Relaxed crystal structures

BeTe2O3F4 (Pmn21), relaxed in HSE06+D3:
{"group": "Pmn2_1", "cell": {"a": 8.572, "b": 6.924, "c": 4.689}, "sites": [["Te", "4b", 0.2044, 0.1798, 0], ["Be", "2a", 0, 0.4819, 0.4309], ["O", "2a", 0, 0.1049, 0.1193], ["O", "4b", 0.278, 0.0889, 0.354], ["F", "4b", 0.1495, 0.44, 0.2482], ["F", "2a", 0, 0.6935, 0.5135], ["F", "2a", 0, 0.3399, 0.683]]}

BTe2O4F3 (Pc), relaxed in HSE06+D3:
{"group": "Pn", "cell": {"a": 9.078, "b": 6.876, "c": 4.57, "beta": 91.32}, "sites": [["Te", "2a", 0.2, 0.2187, 0], ["Te", "2a", 0.8094, 0.1522, -0.0166], ["B", "2a", 0.0217, 0.4936, 0.3737], ["O", "2a", 0.0144, 0.0918, 0.044], ["O", "2a", 0.2713, 0.1135, 0.3634], ["O", "2a", 0.7622, 0.0871, 0.3584], ["O", "2a", 0.1462, 0.449, 0.2076], ["F", "2a", 0.887, 0.4695, 0.2108], ["F", "2a", 0.0248, 0.6869, 0.471], ["F", "2a", 1.01, 0.3715, 0.6221]]}

GaTe2O4F3 (Pc), relaxed in HSE06+D3:
{"group": "Pn", "cell": {"a": 8.306, "b": 8.158, "c": 4.707, "beta": 92.94}, "sites": [["Te", "2a", 0.2, 0.1968, 0], ["Te", "2a", 0.7767, 0.1306, 0.9698], ["Ga", "2a", 0.0002, 0.456, 0.3728], ["O", "2a", -0.0045, 0.1188, 0.1261], ["O", "2a", 0.3018, 0.0916, 0.3228], ["O", "2a", 0.6955, 0.0667, 0.3023], ["O", "2a", 0.1797, 0.3936, 0.2095], ["F", "2a", 0.81, 0.4049, 0.1944], ["F", "2a", -0.0103, 0.6711, 0.4385], ["F", "2a", -0.014, 0.343, 0.6996]]}

GaTe2O4F3 (C2/c), relaxed in HSE06+D3:
{"group": "C2/c", "cell": {"a": 16.407, "b": 4.914, "c": 7.568, "beta": 106.69}, "sites": [["Ga", "4a", 0, 0, 0], ["Te", "8f", 0.1299, 0.4757, 0.1908], ["O", "8f", 0.065, 0.3164, 0.9737], ["O", "8f", 0.1066, 0.827, 0.1155], ["F", "4e", 0, 0.1443, 0.25], ["F", "8f", 0.2305, 0.475, 0.1123]]}

BeTe4SeO10F4 (Pm), relaxed in HSE06+D3:
{"group": "Pm", "cell": {"a": 7.143, "b": 8.569, "c": 4.737, "beta": 90.47}, "sites": [["Te", "2c", 0.175, 0.2029, 0], ["Te", "2c", 0.8254, 0.2931, 0.4923], ["Be", "1a", 0.4693, 0, 0.4359], ["Se", "1b", 0.5304, 0.5, 0.9168], ["O", "1a", 0.1004, 0, 0.1234], ["O", "2c", 0.0864, 0.283, 0.3437], ["O", "1b", 0.8937, 0.5, 0.6146], ["O", "2c", 0.9169, 0.2194, 0.8426], ["O", "2c", 0.5606, 0.3418, 0.7251], ["O", "1b", 0.3178, 0.5, 0.0326], ["O", "1b", 0.6862, 0.5, 0.1714], ["F", "2c", 0.4271, 0.1488, 0.2498], ["F", "1a", 0.6737, 0, 0.5199], ["F", "1a", 0.328, 0, 0.6816]]}

Be3Te8SeO16F12 (Pm), relaxed in HSE06+D3:
{"group": "Pm", "cell": {"a": 7.033, "b": 8.569, "c": 9.436, "beta": 90.24}, "sites": [["Te", "2c", 0.1775, 0.2044, 0], ["Te", "2c", 0.1668, 0.2028, 0.4978], ["Te", "2c", 0.8186, 0.294, 0.2424], ["Te", "2c", 0.8163, 0.2946, 0.7515], ["Be", "1a", 0.471, 0, 0.2167], ["Be", "1a", 0.4689, 0, 0.7147], ["Be", "1b", 0.5168, 0.5, 0.9636], ["Se", "1b", 0.5218, 0.5, 0.4575], ["O", "1a", 0.103, 0, 0.0596], ["O", "1a", 0.0919, 0, 0.5598], ["O", "2c", 0.0875, 0.2805, 0.1743], ["O", "2c", 0.0764, 0.2808, 0.6716], ["O", "1b", 0.8892, 0.5, 0.3031], ["O", "1b", 0.8883, 0.5, 0.8115], ["O", "2c", 0.906, 0.22, 0.4193], ["O", "2c", 0.9122, 0.2208, 0.9257], ["O", "2c", 0.5518, 0.342, 0.3607], ["O", "1b", 0.3052, 0.5, 0.5151], ["O", "1b", 0.6784, 0.5, 0.5857], ["F", "2c", 0.4316, 0.1487, 0.1232], ["F", "2c", 0.4251, 0.1496, 0.6238], ["F", "1a", 0.679, 0, 0.258], ["F", "1a", 0.6769, 0, 0.757], ["F", "1a", 0.3276, 0, 0.3398], ["F", "1a", 0.3288, 0, 0.84], ["F", "2c", 0.5581, 0.3502, 0.8734], ["F", "1b", 0.3093, 0.5, 0.0058], ["F", "1b", 0.6594, 0.5, 0.0879]]}

Be3Te8SeO16F12 (Pm), relaxed in vdW-DF-cx:
{"group": "Pm", "cell": {"a": 7.11, "b": 8.64, "c": 9.35, "beta": 90.24}, "sites": [["Te", "2c", 0.1775, 0.2048, 0], ["Te", "2c", 0.1688, 0.2033, 0.4982], ["Te", "2c", 0.819, 0.2934, 0.2429], ["Te", "2c", 0.8164, 0.294, 0.7512], ["Be", "1a", 0.4748, 0, 0.2148], ["Be", "1a", 0.4719, 0, 0.7138], ["Be", "1b", 0.515, 0.5, 0.9616], ["Se", "1b", 0.5188, 0.5, 0.4575], ["O", "1a", 0.1025, 0, 0.0663], ["O", "1a", 0.0931, 0, 0.5664], ["O", "2c", 0.0939, 0.2797, 0.1825], ["O", "2c", 0.0842, 0.2799, 0.6801], ["O", "1b", 0.8897, 0.5, 0.31], ["O", "1b", 0.8892, 0.5, 0.8173], ["O", "2c", 0.9005, 0.2212, 0.4278], ["O", "2c", 0.9058, 0.2218, 0.934], ["O", "2c", 0.5453, 0.3388, 0.3587], ["O", "1b", 0.3003, 0.5, 0.5182], ["O", "1b", 0.6794, 0.5, 0.589], ["F", "2c", 0.4384, 0.1503, 0.1197], ["F", "2c", 0.4325, 0.1514, 0.6212], ["F", "1a", 0.6836, 0, 0.2585], ["F", "1a", 0.6801, 0, 0.7595], ["F", "1a", 0.3297, 0, 0.3408], ["F", "1a", 0.3278, 0, 0.8408], ["F", "2c", 0.5526, 0.3484, 0.8698], ["F", "1b", 0.3069, 0.5, 0.0064], ["F", "1b", 0.6603, 0.5, 0.0882]]}

HfTe2O5F2 (Cmme), relaxed in HSE06+D3:
{"group": "Cmme", "cell": {"a": 7.527, "b": 15.885, "c": 5.272}, "sites": [["Hf", "4a", 0.25, 0, 0], ["Te", "8m", 0, 0.1436, 0.4249], ["O", "4g", 0, 0.25, 0.2388], ["O", "16o", 0.1865, 0.0983, 0.2475], ["F", "8m", 0, 0.0402, 0.8159]]}

ZnTe2O3F4 (Pmn21), relaxed in HSE06+D3:
{"group": "Pmn2_1", "cell": {"a": 8.153, "b": 8.216, "c": 4.048}, "sites": [["Te", "4b", 0.2132, 0.1676, 0], ["Zn", "2a", 0, 0.4798, 0.3625], ["O", "2a", 0, 0.1354, 0.2066], ["O", "4b", 0.321, 0.0688, 0.3519], ["F", "4b", 0.216, 0.3675, 0.3219], ["F", "2a", 0, 0.7088, 0.4082], ["F", "2a", 0, 0.415, 0.846]]}

Be3Te8SeO16F12 (Pm), relaxed in HSE06+D3:
{"group": "Pm", "cell": {"a": 14.071, "b": 8.566, "c": 4.716, "beta": 90.24}, "sites": [["Te", "2c", 0.0889, 0.2028, 0], ["Te", "2c", 0.4194, 0.2931, 0.4909], ["Te", "2c", 0.5969, 0.2047, -0.004], ["Te", "2c", 0.912, 0.2955, 0.4974], ["Be", "1a", 0.2386, 0, 0.4344], ["Be", "1a", 0.745, 0, 0.4287], ["Be", "1b", 0.7643, 0.5, 0.9268], ["Se", "1b", 0.2688, 0.5, 0.9171], ["O", "1a", 0.0512, 0, 0.1226], ["O", "2c", 0.0438, 0.2801, 0.3483], ["O", "1b", 0.4535, 0.5, 0.6132], ["O", "2c", 0.4654, 0.2203, 0.8435], ["O", "2c", 0.2841, 0.3417, 0.7247], ["O", "1b", 0.1608, 0.5, 0.0351], ["O", "1b", 0.3478, 0.5, 0.1718], ["O", "1a", 0.5601, 0, 0.1169], ["O", "1b", 0.9491, 0.5, 0.6176], ["O", "2c", 0.5521, 0.2816, 0.3443], ["O", "2c", 0.9573, 0.2205, 0.8479], ["F", "2c", 0.2169, 0.1488, 0.2481], ["F", "1a", 0.3422, 0, 0.5181], ["F", "1a", 0.1669, 0, 0.682], ["F", "2c", 0.7248, 0.1496, 0.2465], ["F", "2c", 0.7849, 0.3504, 0.745], ["F", "1a", 0.8493, 0, 0.5118], ["F", "1b", 0.6602, 0.5, 0.0066], ["F", "1a", 0.6751, 0, 0.6787], ["F", "1b", 0.8342, 0.5, 0.1787]]}

Be3Te8SeO16F12 (P1), relaxed in HSE06+D3:
{"group": "P1", "cell": {"a": 7.179, "b": 8.383, "c": 9.478, "alpha": 90.64, "beta": 89.67, "gamma": 88.96}, "sites": [["Te", "1a", 0.1775, 0.2044, 0], ["Te", "1a", 0.1602, 0.7877, 0.006], ["Te", "1a", 0.1455, 0.1999, 0.4996], ["Te", "1a", 0.1418, 0.7894, 0.5034], ["Te", "1a", 0.8082, 0.2846, 0.2372], ["Te", "1a", 0.8009, 0.709, 0.2458], ["Se", "1a", 0.8346, 0.3009, 0.7664], ["Te", "1a", 0.7986, 0.7027, 0.7623], ["Be", "1a", 0.445, -0.0058, 0.2216], ["Be", "1a", 0.4515, -0.0057, 0.7142], ["Be", "1a", 0.5115, 0.4877, 0.9687], ["Te", "1a", 0.5215, 0.4957, 0.4639], ["O", "1a", 0.0931, 0.0017, 0.0641], ["O", "1a", 0.0748, -0.001, 0.5709], ["O", "1a", 0.0732, 0.2951, 0.1648], ["O", "1a", 0.0717, 0.7129, 0.179], ["O", "1a", 0.0512, 0.2936, 0.6717], ["O", "1a", 0.0514, 0.7111, 0.6747], ["O", "1a", 0.8585, 0.4949, 0.3122], ["O", "1a", 0.882, 0.4909, 0.8312], ["O", "1a", 0.9009, 0.2022, 0.4086], ["O", "1a", 0.8883, 0.783, 0.4219], ["O", "1a", 0.9124, 0.2073, 0.9116], ["O", "1a", 0.8993, 0.7787, 0.9332], ["O", "1a", 0.553, 0.3169, 0.3553], ["O", "1a", 0.5462, 0.6745, 0.3583], ["O", "1a", 0.2832, 0.4983, 0.5222], ["O", "1a", 0.6898, 0.497, 0.6034], ["F", "1a", 0.4109, 0.147, 0.1259], ["F", "1a", 0.4082, 0.8441, 0.1267], ["F", "1a", 0.4, 0.146, 0.6253], ["F", "1a", 0.3991, 0.8385, 0.626], ["F", "1a", 0.6482, -0.0085, 0.2624], ["F", "1a", 0.6559, -0.0144, 0.7491], ["F", "1a", 0.299, 0.0014, 0.342], ["F", "1a", 0.3193, -0.0042, 0.8447], ["F", "1a", 0.5513, 0.3391, 0.8804], ["F", "1a", 0.5514, 0.6458, 0.8851], ["F", "1a", 0.3069, 0.4955, 0.014], ["F", "1a", 0.6479, 0.4905, 0.0958]]}
